Relaxed structures from a DFT study of one H2O molecule in amorphous SiOₓ with x = 1.75 (modelled as Si40O70)

They can include metastable forms, forms that only their symmetry keeps from distorting, and reference structures, such as a clean host or a free molecule. Many lattices were held, and may come from another functional. Learned potentials proposed many of the starting structures, and made any amorphous part.

A cell of the film with one added H2O (2 H, 71 O and 40 Si atoms), relaxed in r2SCAN+rVV10:
113
Lattice="11.7108 -0.0934 -0.024 -0.0935 11.9076 -0.0671 -0.0239 -0.0672 11.7924" pbc="T T T"
Si 10.565 4.676 -0.013
O 1.119 8.42 -0.04
O 11.223 6.163 0.141
O 2.138 5.932 0.212
Si 7.895 5.992 0.16
O 0.182 1.267 0.403
O 4.125 4.194 0.406
O 9.007 4.833 0.403
Si 8.366 0.313 0.522
Si 5.734 3.988 0.508
O 6.449 5.433 0.592
O 10.577 10.036 0.724
O 6.862 11.479 0.831
Si 6.302 9.95 0.861
O 11.326 3.673 0.973
O 8.257 7.296 1.024
Si 0.323 2.42 1.519
O 4.835 9.91 1.557
O 1.915 2.63 1.739
O 8.942 0.981 1.889
O 5.981 3.224 1.924
Si 7.742 8.482 1.991
Si 10.495 9.837 2.329
O 2.667 8.663 2.569
O 9.068 9.135 2.688
O 11.242 1.856 2.841
O 0.006 8.997 2.804
Si 3.851 9.761 2.818
Si 2.817 3.055 3.031
Si 9.984 0.867 3.136
O 3.151 11.201 3.096
O 10.489 11.253 3.131
O 6.844 7.856 3.183
Si 5.092 3.583 3.253
O 2.102 4.432 3.493
Si 1.336 8.407 3.497
O 5.153 5.192 3.551
O 1.097 6.836 3.832
O 2.648 1.792 4.056
O 4.777 9.31 4.081
Si 3.299 0.359 4.386
O 9.204 1.273 4.505
Si 5.901 8.186 4.466
O 5.715 2.888 4.587
Si 1.877 5.609 4.558
O 4.867 0.472 4.779
H 9.431 8.697 4.752
O 1.62 9.218 4.846
Si 4.884 6.131 4.863
O 3.276 6.224 5.103
Si 5.845 1.553 5.513
O 2.32 11.7 5.538
O 6.893 8.776 5.615
O 9.869 8.821 5.608
H 10.219 9.724 5.577
Si 8.132 0.943 5.705
O 1.098 4.857 5.763
O 8.092 11.218 5.756
Si 1.991 10.209 6.038
O 5.514 5.404 6.153
Si 7.239 10.072 6.524
O 3.307 9.614 6.782
O 5.792 10.736 6.85
O 5.233 1.774 7.03
O 0.706 10.309 7.008
O 8.582 1.669 7.115
Si 0.936 4.5 7.336
O 7.193 3.883 7.428
Si 6.277 5.203 7.535
O 0.865 7.725 7.48
O 11.117 3.953 7.583
Si 4.469 10.296 7.666
O 1.789 3.224 7.912
O 7.183 6.507 7.856
O 7.982 9.75 7.912
Si 0.37 9.155 8.085
Si 8.218 2.86 8.205
Si 1.493 6.49 8.332
O 3.891 11.674 8.286
O 10.528 9.088 8.389
Si 4.754 1.187 8.472
O 3.117 6.642 8.459
O 9.627 5.804 8.584
Si 10.028 4.229 8.741
O 5.202 5.014 8.733
O 4.938 9.235 8.767
Si 8.368 6.765 8.942
Si 9.003 8.965 8.888
O 3.731 2.181 9.212
Si 2.17 2.552 9.345
O 1.276 9.458 9.38
O 6.019 0.986 9.473
Si 4.149 5.95 9.531
O 1.28 1.257 9.768
O 0.859 6.591 9.821
Si 7.075 2.055 10.112
O 10.632 4.037 10.254
O 4.92 7.152 10.309
Si 4.803 8.761 10.293
O 10.885 11.42 10.319
O 7.819 6.289 10.391
O 8.963 9.624 10.381
O 2.036 3.646 10.546
Si 0.634 0.325 10.931
O 3.401 9.256 10.911
Si 1.82 9.537 10.888
O 6.249 3.146 10.998
O 6.034 9.365 11.135
O 8.081 1.364 11.175
Si 3.025 4.787 11.177
Si 9.767 10.705 11.286
Si 0.894 6.778 11.424
O 1.546 11.056 11.39

A cell of the film with one added H2O (2 H, 71 O and 40 Si atoms), relaxed in r2SCAN+rVV10:
113
Lattice="11.7108 -0.0934 -0.024 -0.0935 11.9076 -0.0671 -0.0239 -0.0672 11.7924" pbc="T T T"
Si 10.555 4.671 -0.014
O 1.121 8.412 -0.019
O 2.122 5.919 0.22
Si 7.888 5.992 0.15
O 11.21 6.159 0.153
O 0.184 1.265 0.411
O 4.119 4.191 0.402
O 8.994 4.825 0.389
Si 8.361 0.302 0.533
Si 5.728 3.985 0.503
O 6.44 5.43 0.576
O 10.562 10.005 0.735
O 6.859 11.465 0.846
Si 6.304 9.935 0.874
O 11.313 3.67 0.976
O 8.255 7.283 1.031
Si 0.317 2.42 1.524
O 4.834 9.891 1.566
O 1.908 2.643 1.744
O 8.935 0.99 1.891
O 5.975 3.229 1.923
Si 7.745 8.469 2.003
Si 10.479 9.825 2.348
O 2.667 8.65 2.591
O 9.062 9.115 2.706
O 11.237 1.859 2.847
O -0.003 8.988 2.825
Si 3.855 9.749 2.829
Si 2.814 3.054 3.037
Si 9.981 0.865 3.136
O 3.15 11.187 3.102
O 10.484 11.256 3.114
O 6.843 7.829 3.189
Si 5.088 3.585 3.255
O 2.098 4.427 3.515
Si 1.332 8.409 3.512
O 5.147 5.193 3.554
O 1.078 6.838 3.865
O 2.649 1.783 4.051
O 4.785 9.303 4.091
Si 3.305 0.353 4.386
O 9.203 1.275 4.506
Si 5.911 8.18 4.473
O 5.713 2.888 4.587
Si 1.878 5.61 4.572
O 4.874 0.47 4.769
Si 4.885 6.129 4.871
O 1.604 9.214 4.867
O 3.276 6.231 5.108
H 9.255 7.738 5.1
Si 5.848 1.55 5.51
O 2.334 11.696 5.545
O 6.922 8.779 5.604
Si 8.135 0.938 5.706
O 1.087 4.875 5.781
O 8.086 11.215 5.753
H 10.519 7.287 5.871
O 9.684 7.767 5.966
Si 1.993 10.21 6.05
O 5.508 5.389 6.156
Si 7.231 10.078 6.522
O 3.308 9.597 6.785
O 5.78 10.724 6.85
O 5.224 1.766 7.025
O 0.73 10.32 7.041
O 8.577 1.667 7.117
O 7.177 3.876 7.446
Si 0.923 4.495 7.351
Si 6.263 5.197 7.545
O 0.816 7.718 7.484
O 11.102 3.948 7.58
Si 4.461 10.286 7.673
O 1.776 3.218 7.92
O 7.164 6.503 7.863
O 7.989 9.747 7.897
Si 0.368 9.168 8.104
Si 8.209 2.851 8.213
Si 1.467 6.492 8.345
O 3.88 11.667 8.283
O 10.531 9.114 8.41
Si 4.745 1.179 8.467
O 3.091 6.652 8.465
O 9.619 5.796 8.584
Si 10.016 4.223 8.744
O 5.174 5.012 8.73
O 4.934 9.236 8.782
Si 8.365 6.769 8.929
Si 9.001 8.967 8.885
O 3.722 2.173 9.207
Si 2.161 2.541 9.35
O 1.291 9.428 9.395
O 6.009 0.976 9.469
Si 4.126 5.952 9.531
O 1.273 1.245 9.774
O 0.839 6.594 9.834
Si 7.067 2.04 10.115
O 10.635 4.034 10.252
O 4.904 7.147 10.312
Si 4.8 8.756 10.307
O 10.88 11.407 10.338
O 7.819 6.304 10.385
O 8.946 9.624 10.38
O 2.028 3.634 10.55
Si 0.628 0.316 10.942
O 3.404 9.256 10.934
Si 1.822 9.528 10.906
O 6.241 3.132 10.998
O 6.037 9.349 11.147
O 8.068 1.343 11.177
Si 3.012 4.78 11.178
Si 9.76 10.687 11.3
Si 0.882 6.774 11.438
O 1.542 11.048 11.4

A cell of the film with one added H2O (2 H, 71 O and 40 Si atoms), relaxed in r2SCAN+rVV10:
113
Lattice="11.7108 -0.0934 -0.024 -0.0935 11.9076 -0.0671 -0.0239 -0.0672 11.7924" pbc="T T T"
Si 10.552 4.704 -0.017
O 1.121 8.435 -0.017
O 11.206 6.19 0.143
O 2.118 5.946 0.226
Si 7.865 6.012 0.16
O 0.159 1.301 0.405
O 4.111 4.221 0.431
O 8.986 4.856 0.37
Si 8.333 0.321 0.515
Si 5.717 3.999 0.523
O 6.436 5.439 0.626
O 10.576 10.063 0.703
Si 6.268 9.957 0.824
O 6.825 11.489 0.803
O 11.303 3.71 0.988
O 8.253 7.316 1.01
Si 0.298 2.452 1.52
O 4.798 9.911 1.517
O 1.888 2.654 1.759
O 8.897 0.988 1.891
O 5.961 3.223 1.935
Si 7.719 8.508 1.962
Si 10.464 9.863 2.313
O 2.64 8.697 2.556
O 9.02 9.206 2.636
O 11.203 1.891 2.841
O -0.035 9.01 2.793
Si 3.838 9.777 2.796
Si 2.804 3.078 3.041
Si 9.955 0.878 3.123
O 6.82 7.868 3.145
O 3.154 11.226 3.074
O 10.488 11.285 3.102
Si 5.081 3.597 3.264
O 2.092 4.444 3.526
Si 1.306 8.436 3.473
O 5.142 5.206 3.551
O 1.079 6.861 3.797
O 2.621 1.801 4.064
O 4.771 9.328 4.055
Si 3.302 0.367 4.374
Si 5.904 8.207 4.439
O 9.196 1.305 4.505
O 5.703 2.913 4.604
Si 1.866 5.658 4.552
O 4.865 0.499 4.761
O 1.574 9.24 4.833
Si 4.876 6.16 4.854
O 3.269 6.288 5.068
H 0.928 1.888 5.236
H 11.203 2.318 5.379
Si 5.835 1.572 5.521
O 2.315 11.709 5.52
O 6.91 8.81 5.574
Si 8.125 0.965 5.712
O 1.073 4.965 5.771
O 8.075 11.242 5.758
O 0.288 2.183 5.9
Si 1.957 10.224 6.026
O 5.475 5.421 6.154
Si 7.193 10.107 6.5
O 3.275 9.621 6.764
O 5.743 10.757 6.81
O 5.208 1.775 7.034
O 0.695 10.332 7.014
O 8.574 1.704 7.114
Si 0.895 4.497 7.315
O 7.163 3.899 7.426
Si 6.242 5.216 7.534
O 0.841 7.746 7.484
O 11.064 4.014 7.581
Si 4.436 10.301 7.645
O 7.152 6.521 7.845
O 7.928 9.75 7.883
O 1.794 3.294 7.96
Si 0.314 9.172 8.066
Si 8.195 2.886 8.212
O 10.441 9.066 8.234
Si 1.452 6.487 8.325
O 3.872 11.672 8.292
O 3.082 6.638 8.448
Si 4.729 1.19 8.479
O 9.581 5.832 8.644
O 5.176 5.027 8.738
O 4.93 9.224 8.72
Si 10.001 4.258 8.761
Si 8.958 8.98 8.862
Si 8.309 6.786 8.961
O 3.712 2.184 9.221
Si 2.154 2.577 9.364
O 1.118 9.484 9.418
O 6 0.994 9.476
Si 4.108 5.957 9.527
O 1.262 1.281 9.77
O 0.847 6.616 9.828
Si 7.049 2.072 10.115
O 10.636 4.047 10.258
O 4.863 7.169 10.309
Si 4.762 8.777 10.254
O 8.976 9.65 10.344
O 10.854 11.47 10.312
O 7.726 6.321 10.396
O 2.028 3.636 10.596
O 3.35 9.302 10.822
Si 0.609 0.358 10.931
Si 1.766 9.564 10.883
O 6.223 3.159 11.007
O 5.992 9.39 11.092
O 8.061 1.383 11.175
Si 3.006 4.798 11.195
Si 9.754 10.73 11.275
Si 0.883 6.799 11.43
O 1.511 11.083 11.396

A cell of the film with one added H2O (2 H, 71 O and 40 Si atoms), relaxed in r2SCAN+rVV10:
113
Lattice="11.7108 -0.0934 -0.024 -0.0935 11.9076 -0.0671 -0.0239 -0.0672 11.7924" pbc="T T T"
Si 10.605 4.654 -0.018
O 1.197 8.38 0.005
O 2.172 5.881 0.24
Si 7.931 5.958 0.151
O 11.261 6.14 0.15
O 0.221 1.243 0.416
O 4.175 4.15 0.404
O 9.046 4.802 0.393
Si 8.396 0.252 0.536
Si 5.785 3.943 0.506
O 6.49 5.391 0.588
O 10.65 9.999 0.714
Si 6.321 9.91 0.86
O 6.887 11.439 0.859
O 11.365 3.651 0.968
O 8.296 7.27 0.998
Si 0.36 2.401 1.525
O 4.845 9.849 1.54
O 1.951 2.614 1.748
O 8.983 0.934 1.892
O 6.027 3.185 1.926
Si 7.775 8.449 1.976
Si 10.53 9.801 2.325
O 2.7 8.614 2.596
O 9.083 9.147 2.638
O 11.268 1.849 2.847
O 0.026 8.945 2.817
Si 3.892 9.707 2.826
Si 2.863 3.021 3.039
Si 10.034 0.823 3.131
O 3.193 11.147 3.103
O 10.56 11.227 3.111
O 6.886 7.801 3.161
Si 5.139 3.549 3.255
O 2.146 4.391 3.523
Si 1.362 8.372 3.511
O 5.193 5.157 3.552
O 1.128 6.801 3.856
O 2.694 1.745 4.049
O 4.836 9.258 4.077
Si 3.357 0.317 4.381
O 9.253 1.249 4.501
Si 5.971 8.138 4.458
O 5.763 2.857 4.589
H 9.356 3.621 4.617
Si 1.929 5.584 4.57
O 4.93 0.44 4.744
Si 4.939 6.091 4.87
O 1.627 9.191 4.863
O 3.328 6.211 5.098
O 9.287 4.29 5.311
Si 5.892 1.517 5.506
O 2.395 11.663 5.549
O 6.976 8.748 5.591
Si 8.182 0.912 5.71
H 10.149 4.264 5.753
O 1.152 4.842 5.788
O 8.135 11.187 5.751
Si 2.031 10.18 6.047
O 5.527 5.338 6.165
Si 7.254 10.056 6.502
O 3.337 9.56 6.791
O 5.802 10.704 6.806
O 5.25 1.713 7.014
O 0.771 10.303 7.041
O 8.632 1.622 7.126
Si 1.009 4.488 7.364
O 7.162 3.799 7.496
Si 6.295 5.148 7.545
O 0.899 7.707 7.496
O 11.173 3.959 7.577
Si 4.506 10.248 7.657
O 7.217 6.448 7.839
O 1.836 3.196 7.929
O 7.985 9.711 7.892
Si 0.37 9.138 8.077
Si 8.266 2.822 8.204
O 10.497 9.034 8.222
O 3.941 11.618 8.305
Si 1.542 6.486 8.358
Si 4.799 1.139 8.469
O 3.161 6.659 8.49
O 9.669 5.789 8.576
Si 10.066 4.214 8.733
O 5.015 9.18 8.735
O 5.22 5.005 8.751
Si 8.389 6.726 8.932
Si 9.017 8.929 8.858
O 3.777 2.132 9.213
Si 2.221 2.515 9.357
O 1.163 9.423 9.441
O 6.078 0.953 9.454
Si 4.184 5.944 9.557
O 1.321 1.228 9.779
O 0.907 6.571 9.846
Si 7.138 2.009 10.113
O 10.677 4.022 10.244
O 4.958 7.141 10.343
Si 4.839 8.748 10.271
O 9.049 9.578 10.35
O 10.914 11.411 10.325
O 7.847 6.243 10.378
O 2.089 3.611 10.553
O 3.413 9.255 10.821
Si 0.668 0.301 10.943
Si 1.83 9.511 10.898
O 6.304 3.097 11
O 6.054 9.379 11.114
O 8.121 1.299 11.184
Si 3.069 4.755 11.191
Si 9.816 10.66 11.289
O 1.577 11.031 11.405
Si 0.943 6.746 11.452

A cell of the film with one added H2O (2 H, 71 O and 40 Si atoms), relaxed in r2SCAN+rVV10:
113
Lattice="11.7661 0.1182 -0.249 0.117 11.8672 0.2287 -0.248 0.2287 11.9931" pbc="T T T"
O 10.816 8.349 0.155
O 5.732 10.99 0.345
O 3.316 0.485 0.603
Si 9.411 7.803 0.762
O 8.187 1.389 0.975
O 0.221 5.398 1.014
O 4.865 8.165 1.023
O 4.576 4.304 1.162
Si 4.832 11.784 1.44
O 8.707 8.982 1.607
O 9.743 6.494 1.673
O 5.693 1.06 1.825
Si 11.172 5.811 2.124
Si 7.272 0.84 2.211
Si 5.46 4.758 2.413
O 5.966 6.292 2.377
O 6.777 3.842 2.502
Si 5.331 7.783 2.539
O 4.444 10.788 2.651
O 7.669 11.133 2.705
O 11.05 4.364 2.858
Si 7.936 9.551 2.911
O 6.536 8.747 3.083
O 2.055 7.233 3.471
O 11.479 8.801 3.468
O 7.574 1.655 3.579
O 4.55 4.564 3.737
Si 7.461 3.253 3.844
Si 0.455 7.204 3.806
O 10.366 1.92 3.885
Si 3.482 7.792 4.036
Si 10.402 3.54 4.099
O 8.85 3.988 4.106
O 8.926 9.321 4.18
Si 4.002 10.716 4.191
O 3.176 9.35 4.403
O 10.755 11.181 4.422
Si 10.495 9.591 4.517
O 3.046 11.946 4.607
Si 10.832 0.744 4.905
O 6.586 3.641 5.149
Si 5.03 4.098 5.228
O 5.303 10.636 5.168
O 0.627 0.999 5.336
O 0.239 6.764 5.379
O 3.927 7.021 5.394
O 4.224 2.733 5.541
Si 2.097 0.497 5.725
O 10.864 9.051 6.015
Si 11.146 4.073 6.234
O 10.07 0.732 6.353
O 0.934 4.408 6.511
Si 4.372 5.937 6.521
Si 0.248 7.819 6.62
O 1.731 8.477 6.593
O 10.109 5.216 6.747
O 6.583 8.892 6.749
Si 5.519 10.117 6.687
Si 3.295 2.167 6.759
O 2.005 11.071 6.903
O 7.936 6.572 7.136
O 11.06 2.861 7.312
O 4.116 9.586 7.325
O 3.125 5.424 7.428
Si 2.495 9.633 7.417
Si 2.188 4.088 7.484
O 6.119 11.388 7.499
O 5.377 6.674 7.555
Si 6.74 7.534 7.641
Si 10.131 1.59 7.769
Si 8.975 5.543 7.849
O 4.252 1.457 7.879
O 6.827 1.951 8.031
H 8.102 11.132 8.008
O -0.015 7.192 8.072
Si 5.688 0.819 8.217
O 8.241 4.192 8.377
Si 8.194 2.576 8.681
O 8.703 11.466 8.693
O 1.975 9.447 8.923
O 10.997 0.91 8.989
O 1.649 3.864 8.985
H 9.228 10.714 9.01
O 9.673 6.337 9.09
O 7.064 7.976 9.152
Si 11.102 7.089 9.299
O 5.615 0.267 9.725
O 10.86 10.409 10.239
O 2.322 1.661 10.28
O 8.115 2.351 10.314
Si 2.174 3.253 10.371
O 0.28 5.974 10.412
Si 2.424 9.422 10.463
O 3.713 8.485 10.58
Si 11.064 11.987 10.632
O 3.613 3.938 10.722
Si 6.981 8.432 10.7
Si 11.317 8.927 10.747
O 7.227 10.038 10.763
O 2.839 10.921 10.88
Si 6.597 11.481 11.161
Si 2.148 0.412 11.288
O 9.708 0.55 11.339
O 4.876 6.265 11.298
O 1.158 8.882 11.323
Si 8.192 1.139 11.421
O 1.091 3.719 11.5
O 8.164 7.672 11.528
Si 4.905 7.885 11.49
Si 0.893 5.324 11.749
O 0.664 12.085 11.742
Si 3.809 5.157 11.771
O 2.387 5.913 11.998

A cell of the film with one added H2O (2 H, 71 O and 40 Si atoms), relaxed in r2SCAN+rVV10:
113
Lattice="11.7661 0.1182 -0.249 0.117 11.8672 0.2287 -0.248 0.2287 11.9931" pbc="T T T"
O 2.681 5.602 0.222
O 10.858 8.354 0.196
O 5.698 11.015 0.314
O 3.294 0.495 0.586
Si 9.42 7.847 0.751
O 8.188 1.364 0.977
O 4.791 8.26 1.011
O 4.802 4.197 1.052
O 0.178 5.355 1.052
Si 4.81 11.805 1.428
O 8.7 9.031 1.581
O 9.699 6.529 1.665
O 5.683 1.081 1.799
Si 11.099 5.806 2.14
O 5.955 6.325 2.147
Si 7.252 0.836 2.207
Si 5.575 4.771 2.338
Si 5.288 7.771 2.483
O 6.912 3.909 2.567
O 4.45 10.819 2.653
O 7.616 11.123 2.712
O 10.855 4.373 2.871
Si 7.905 9.548 2.89
O 6.526 8.697 3.06
O 2.015 7.205 3.468
O 11.438 8.783 3.487
O 7.57 1.632 3.574
O 4.59 4.631 3.612
Si 0.419 7.186 3.823
O 10.386 1.908 3.907
Si 7.429 3.209 3.932
Si 3.452 7.762 4.016
Si 10.364 3.521 4.161
O 8.872 9.261 4.169
Si 4.002 10.69 4.19
H 7.188 7.127 4.348
O 3.152 9.332 4.334
O 8.804 3.872 4.407
O 10.653 11.153 4.444
Si 10.436 9.556 4.533
O 6.946 6.278 4.749
O 3.06 11.914 4.652
Si 10.802 0.708 4.92
Si 4.93 4.115 5.121
O 6.417 3.459 5.161
O 5.299 10.554 5.163
O 0.608 0.88 5.356
O 3.952 2.844 5.362
H 7.614 6.127 5.437
O 0.209 6.757 5.399
O 3.872 7.041 5.404
Si 2.102 0.475 5.761
O 10.797 9.014 6.031
Si 11.2 4.097 6.24
O 10.046 0.743 6.378
O 0.977 4.445 6.493
Si 4.385 5.927 6.473
Si 0.219 7.821 6.636
O 1.677 8.526 6.563
Si 3.261 2.218 6.707
Si 5.52 10.064 6.695
O 10.157 5.214 6.798
O 6.603 8.855 6.756
O 2.089 11.091 7.001
O 8.046 6.599 7.243
O 11.143 2.867 7.313
O 4.119 9.495 7.32
O 3.164 5.443 7.446
Si 2.503 9.604 7.434
Si 2.21 4.125 7.498
O 5.45 6.588 7.495
O 6.066 11.354 7.501
O 4.363 1.587 7.735
Si 6.759 7.508 7.655
Si 10.191 1.631 7.76
Si 9.062 5.534 7.94
O 6.94 1.868 8.008
O 0.004 7.189 8.097
Si 5.709 0.824 8.156
O 8.28 4.186 8.405
Si 8.237 2.572 8.694
O 1.955 9.379 8.927
O 10.963 0.852 8.965
O 1.611 3.911 8.979
O 9.793 6.257 9.197
O 6.995 7.935 9.181
Si 11.194 7.085 9.358
O 5.572 0.342 9.691
O 2.328 1.706 10.256
O 8.133 2.357 10.322
O 10.915 10.391 10.27
Si 2.16 3.298 10.355
O 0.438 6.044 10.485
O 3.758 8.57 10.549
Si 2.429 9.448 10.458
Si 11.055 11.963 10.63
O 3.592 4.006 10.676
Si 6.972 8.483 10.695
O 7.186 10.101 10.661
Si 11.368 8.926 10.788
O 2.795 10.976 10.81
Si 6.542 11.522 11.12
Si 2.128 0.455 11.26
O 9.674 0.514 11.311
O 4.828 6.329 11.292
Si 8.174 1.133 11.42
O 1.21 8.895 11.374
O 0.528 0.285 11.502
O 1.091 3.723 11.511
O 8.197 7.759 11.49
Si 4.897 7.942 11.501
Si 3.856 5.149 11.792
Si 0.935 5.319 11.84

A cell of the film with one added H2O (2 H, 71 O and 40 Si atoms), relaxed in r2SCAN+rVV10:
113
Lattice="11.7661 0.1182 -0.249 0.117 11.8672 0.2287 -0.248 0.2287 11.9931" pbc="T T T"
O 2.696 5.666 0.08
O 10.849 8.369 0.192
O 5.67 10.993 0.31
O 3.279 0.507 0.59
Si 9.427 7.803 0.734
O 8.186 1.42 0.975
O 4.888 8.148 1.034
O 4.758 4.308 1.074
O 0.278 5.356 1.096
Si 4.794 11.803 1.42
O 9.729 6.428 1.543
O 8.696 8.915 1.643
O 5.675 1.086 1.763
Si 11.121 5.778 2.145
Si 7.242 0.833 2.173
Si 5.556 4.771 2.376
O 6.063 6.308 2.383
O 6.866 3.854 2.553
Si 5.343 7.77 2.55
O 7.624 11.118 2.589
O 4.425 10.835 2.655
O 10.909 4.31 2.829
Si 7.918 9.558 2.908
O 6.516 8.76 3.115
O 2.013 7.217 3.45
O 11.437 8.766 3.493
O 7.524 1.585 3.58
O 4.568 4.594 3.645
H 8.639 6.311 3.719
Si 0.41 7.168 3.825
O 10.378 1.87 3.9
Si 7.421 3.166 3.91
Si 3.443 7.77 4.006
Si 10.377 3.49 4.119
O 9.401 6.623 4.227
O 8.885 9.457 4.199
Si 3.975 10.712 4.191
O 8.807 3.842 4.312
O 3.16 9.336 4.352
O 10.826 11.134 4.506
Si 10.465 9.555 4.551
O 3.001 11.918 4.642
Si 10.839 0.715 4.947
H 9.288 6.276 5.125
O 6.465 3.54 5.157
Si 4.937 4.098 5.154
O 5.273 10.631 5.17
O 0.617 1.007 5.427
O 4.026 2.791 5.414
O 0.292 6.739 5.41
O 3.884 7.024 5.383
Si 2.092 0.49 5.776
O 10.803 8.967 6.04
Si 11.174 4.089 6.219
O 10.045 0.751 6.387
O 0.957 4.418 6.501
Si 4.356 5.932 6.486
Si 0.247 7.801 6.638
O 1.697 8.523 6.581
Si 3.271 2.198 6.74
O 10.115 5.227 6.731
O 6.572 8.869 6.707
Si 5.512 10.099 6.683
O 2.035 11.092 6.993
O 7.994 6.59 7.157
O 11.092 2.902 7.334
O 4.113 9.541 7.319
O 3.138 5.44 7.443
Si 2.496 9.622 7.441
Si 2.194 4.111 7.501
O 5.427 6.618 7.483
O 6.078 11.364 7.515
Si 6.752 7.531 7.613
O 4.34 1.571 7.798
Si 10.17 1.64 7.768
Si 9.014 5.549 7.88
O 6.914 1.889 8.008
O 0.031 7.162 8.1
Si 5.707 0.824 8.18
O 8.263 4.194 8.376
Si 8.219 2.584 8.688
O 1.976 9.387 8.94
O 10.95 0.868 8.972
O 1.63 3.909 8.996
O 9.738 6.299 9.124
O 7.02 7.977 9.13
Si 11.158 7.082 9.338
O 5.582 0.343 9.712
O 2.331 1.695 10.253
O 8.117 2.37 10.318
O 10.918 10.398 10.267
Si 2.19 3.288 10.366
O 0.335 5.995 10.487
Si 2.428 9.438 10.477
O 3.761 8.57 10.598
Si 11.044 11.97 10.633
O 3.636 3.977 10.682
Si 6.995 8.498 10.658
O 7.207 10.116 10.671
Si 11.354 8.924 10.779
O 2.78 10.966 10.841
Si 6.542 11.522 11.144
O 4.891 6.316 11.234
Si 2.114 0.455 11.267
O 9.658 0.52 11.31
Si 8.165 1.155 11.426
O 1.197 8.869 11.365
O 0.513 0.297 11.507
O 1.136 3.725 11.528
O 8.21 7.763 11.454
Si 4.941 7.928 11.487
Si 3.872 5.18 11.741
Si 0.943 5.325 11.821

A cell of the film with one added H2O (2 H, 71 O and 40 Si atoms), relaxed in r2SCAN+rVV10:
113
Lattice="11.7661 0.1182 -0.249 0.117 11.8672 0.2287 -0.248 0.2287 11.9931" pbc="T T T"
O 2.64 5.713 0.089
O 10.843 8.329 0.181
H 5.705 2.52 0.258
O 5.722 10.993 0.332
O 3.297 0.507 0.624
Si 9.419 7.802 0.757
O 8.148 1.351 1.002
O 0.208 5.403 1.041
O 4.884 8.184 1.047
O 4.658 4.279 1.075
Si 4.817 11.776 1.432
O 8.708 8.969 1.61
O 9.72 6.487 1.673
O 5.672 0.989 1.946
Si 11.143 5.812 2.143
Si 7.269 0.787 2.258
O 5.978 6.274 2.349
Si 5.479 4.743 2.38
O 6.776 3.798 2.491
Si 5.343 7.766 2.551
O 4.388 10.737 2.601
O 7.686 11.09 2.751
O 11.009 4.359 2.863
Si 7.953 9.508 2.934
O 6.557 8.701 3.114
O 2.052 7.176 3.463
O 11.51 8.804 3.484
O 7.591 1.625 3.607
O 4.532 4.555 3.676
Si 0.454 7.193 3.819
O 10.363 1.918 3.914
Si 7.445 3.219 3.853
Si 3.469 7.765 4.026
Si 10.379 3.538 4.113
O 8.821 3.97 4.143
O 8.953 9.266 4.192
Si 3.974 10.674 4.15
O 3.125 9.32 4.366
O 10.733 11.175 4.438
Si 10.511 9.579 4.533
O 3.047 11.915 4.607
Si 10.829 0.733 4.923
O 6.531 3.605 5.13
O 5.292 10.553 5.093
Si 4.982 4.092 5.181
O 0.628 0.976 5.346
O 0.243 6.761 5.393
O 3.915 7.015 5.396
O 4.137 2.75 5.484
Si 2.102 0.469 5.726
O 10.894 9.056 6.031
Si 11.161 4.099 6.221
O 10.074 0.735 6.381
O 0.956 4.409 6.47
Si 4.375 5.924 6.508
Si 0.267 7.817 6.636
O 1.756 8.455 6.608
Si 5.533 10.104 6.632
O 6.582 8.871 6.722
Si 3.288 2.159 6.75
O 10.132 5.233 6.758
O 2.003 11.052 6.911
O 7.964 6.588 7.162
O 11.099 2.887 7.312
O 4.134 9.589 7.306
O 3.143 5.402 7.435
Si 2.517 9.621 7.423
O 6.108 11.426 7.362
Si 2.185 4.081 7.473
O 5.403 6.64 7.531
Si 6.746 7.537 7.638
Si 10.17 1.634 7.763
O 4.307 1.519 7.857
Si 9 5.557 7.865
O 6.879 1.898 8.074
O 0.001 7.189 8.087
Si 5.709 0.78 8.158
O 8.259 4.193 8.364
Si 8.221 2.587 8.697
O 1.998 9.439 8.93
O 10.94 0.88 8.988
O 1.594 3.88 8.962
O 9.706 6.322 9.117
O 7.029 7.989 9.154
Si 11.121 7.108 9.319
O 5.716 11.995 9.847
O 2.354 1.725 10.301
O 8.195 2.39 10.325
O 10.908 10.422 10.302
Si 2.14 3.31 10.354
O 0.321 6.016 10.44
Si 2.427 9.462 10.475
O 3.754 8.582 10.606
O 3.575 4.055 10.65
Si 7.011 8.483 10.692
Si 11.035 11.998 10.662
H 4.976 2.681 10.795
Si 11.339 8.937 10.774
O 7.283 10.084 10.76
O 2.778 10.982 10.869
Si 6.57 11.509 11.136
Si 2.125 0.472 11.305
O 9.661 0.543 11.349
O 4.867 6.336 11.283
O 1.187 8.875 11.342
Si 8.147 1.163 11.426
O 5.516 2.21 11.448
O 0.518 0.329 11.521
O 1.096 3.761 11.514
O 8.19 7.694 11.503
Si 4.937 7.957 11.503
Si 3.809 5.229 11.754
Si 0.898 5.362 11.788
